Relaxed crystal structures

Ir3PtBe4 (Im-3m), relaxed in r2SCAN:
{"group": "Im-3m", "cell": {"a": 5.587}, "sites": [["Pt", "2a", 0, 0, 0], ["Ir", "6b", 0, 0.5, 0.5], ["Be", "8c", 0.25, 0.25, 0.25]]}

Ir5PtBe3 (I4mm), relaxed in r2SCAN:
{"group": "I4mm", "cell": {"a": 2.767, "c": 28.231}, "sites": [["Pt", "2a", 0, 0, 0], ["Be", "2a", 0, 0, 0.5528], ["Ir", "2a", 0, 0, 0.0993], ["Be", "2a", 0, 0, 0.6473], ["Ir", "2a", 0, 0, 0.1979], ["Ir", "2a", 0, 0, 0.7653], ["Ir", "2a", 0, 0, 0.3313], ["Ir", "2a", 0, 0, 0.8994], ["Be", "2a", 0, 0, 0.4476]]}

Ir5PtBe4 (P4/mmm), relaxed in r2SCAN:
{"group": "P4/mmm", "cell": {"a": 2.781, "c": 14.941}, "sites": [["Pt", "1a", 0, 0, 0], ["Be", "2h", 0.5, 0.5, 0.0997], ["Ir", "2g", 0, 0, 0.188], ["Be", "2h", 0.5, 0.5, 0.2763], ["Ir", "2g", 0, 0, 0.3748], ["Ir", "1d", 0.5, 0.5, 0.5]]}

OsIr4PtBe4 (P4/mmm), relaxed in r2SCAN:
{"group": "P4/mmm", "cell": {"a": 2.777, "c": 14.946}, "sites": [["Pt", "1a", 0, 0, 0], ["Be", "2h", 0.5, 0.5, 0.1002], ["Ir", "2g", 0, 0, 0.1885], ["Be", "2h", 0.5, 0.5, 0.2775], ["Ir", "2g", 0, 0, 0.3763], ["Os", "1d", 0.5, 0.5, 0.5]]}

Os2Ir3PtBe3 (I4mm), relaxed in r2SCAN:
{"group": "I4mm", "cell": {"a": 2.762, "c": 28.232}, "sites": [["Pt", "2a", 0, 0, 0], ["Be", "2a", 0, 0, 0.553], ["Ir", "2a", 0, 0, 0.0997], ["Be", "2a", 0, 0, 0.6477], ["Ir", "2a", 0, 0, 0.1988], ["Os", "2a", 0, 0, 0.7654], ["Os", "2a", 0, 0, 0.3318], ["Ir", "2a", 0, 0, 0.8989], ["Be", "2a", 0, 0, 0.4478]]}

RuIr4PtBe4 (P4/mmm), relaxed in PBEsol:
{"group": "P4/mmm", "cell": {"a": 2.765, "c": 14.855}, "sites": [["Pt", "1a", 0, 0, 0], ["Be", "2h", 0.5, 0.5, 0.0999], ["Ir", "2g", 0, 0, 0.1892], ["Be", "2h", 0.5, 0.5, 0.2797], ["Ir", "2g", 0, 0, 0.3769], ["Ru", "1d", 0.5, 0.5, 0.5]]}

TcIr4PtBe4 (P4/mmm), relaxed in PBEsol:
{"group": "P4/mmm", "cell": {"a": 2.772, "c": 14.861}, "sites": [["Pt", "1a", 0, 0, 0], ["Be", "2h", 0.5, 0.5, 0.1], ["Ir", "2g", 0, 0, 0.1891], ["Be", "2h", 0.5, 0.5, 0.2795], ["Ir", "2g", 0, 0, 0.3774], ["Tc", "1d", 0.5, 0.5, 0.5]]}

TcIr3PtBe3 (P4mm), relaxed in PBEsol:
{"group": "P4mm", "cell": {"a": 2.766, "c": 12.126}, "sites": [["Pt", "1a", 0, 0, 0], ["Be", "1b", 0.5, 0.5, 0.1227], ["Ir", "1a", 0, 0, 0.2313], ["Be", "1b", 0.5, 0.5, 0.3423], ["Ir", "1a", 0, 0, 0.4621], ["Tc", "1b", 0.5, 0.5, 0.6123], ["Ir", "1a", 0, 0, 0.7651], ["Be", "1b", 0.5, 0.5, 0.8795]]}

OsIr3PtBe3 (P4mm), relaxed in PBEsol:
{"group": "P4mm", "cell": {"a": 2.763, "c": 12.146}, "sites": [["Pt", "1a", 0, 0, 0], ["Be", "1b", 0.5, 0.5, 0.1225], ["Ir", "1a", 0, 0, 0.2306], ["Be", "1b", 0.5, 0.5, 0.3398], ["Ir", "1a", 0, 0, 0.4605], ["Os", "1b", 0.5, 0.5, 0.612], ["Ir", "1a", 0, 0, 0.7659], ["Be", "1b", 0.5, 0.5, 0.881]]}

OsIr3PtBe3 (P4mm), relaxed in BEEF-vdW:
{"group": "P4mm", "cell": {"a": 2.795, "c": 12.29}, "sites": [["Pt", "1a", 0, 0, 0], ["Be", "1b", 0.5, 0.5, 0.1232], ["Ir", "1a", 0, 0, 0.2307], ["Be", "1b", 0.5, 0.5, 0.3393], ["Ir", "1a", 0, 0, 0.46], ["Os", "1b", 0.5, 0.5, 0.6118], ["Ir", "1a", 0, 0, 0.7662], ["Be", "1b", 0.5, 0.5, 0.88]]}

TcIr3PtBe3 (P4mm), relaxed in r2SCAN:
{"group": "P4mm", "cell": {"a": 2.778, "c": 12.179}, "sites": [["Pt", "1a", 0, 0, 0], ["Be", "1b", 0.5, 0.5, 0.1231], ["Ir", "1a", 0, 0, 0.231], ["Be", "1b", 0.5, 0.5, 0.3421], ["Ir", "1a", 0, 0, 0.4611], ["Tc", "1b", 0.5, 0.5, 0.6119], ["Ir", "1a", 0, 0, 0.7657], ["Be", "1b", 0.5, 0.5, 0.8786]]}

TcIr3PtBe3 (I4/mmm), relaxed in r2SCAN:
{"group": "I4/mmm", "cell": {"a": 3.924, "c": 24.37}, "sites": [["Tc", "4c", 0, 0.5, 0], ["Ir", "4e", 0, 0, 0.0764], ["Ir", "4e", 0, 0, 0.1923], ["Ir", "4e", 0, 0, 0.424], ["Pt", "4e", 0, 0, 0.3075], ["Be", "4d", 0, 0.5, 0.25], ["Be", "8g", 0, 0.5, 0.1343]]}

TcIr3PtBe3 (Amm2), relaxed in r2SCAN:
{"group": "Amm2", "cell": {"a": 2.831, "b": 8.265, "c": 8.277}, "sites": [["Tc", "2a", 0, 0, 0], ["Be", "2a", 0, 0, 0.5081], ["Be", "4d", 0, 0.2567, 0.2505], ["Pt", "2b", 0.5, 0, 0.2708], ["Ir", "2b", 0.5, 0, 0.7401], ["Ir", "4e", 0.5, 0.2636, 0.0024]]}
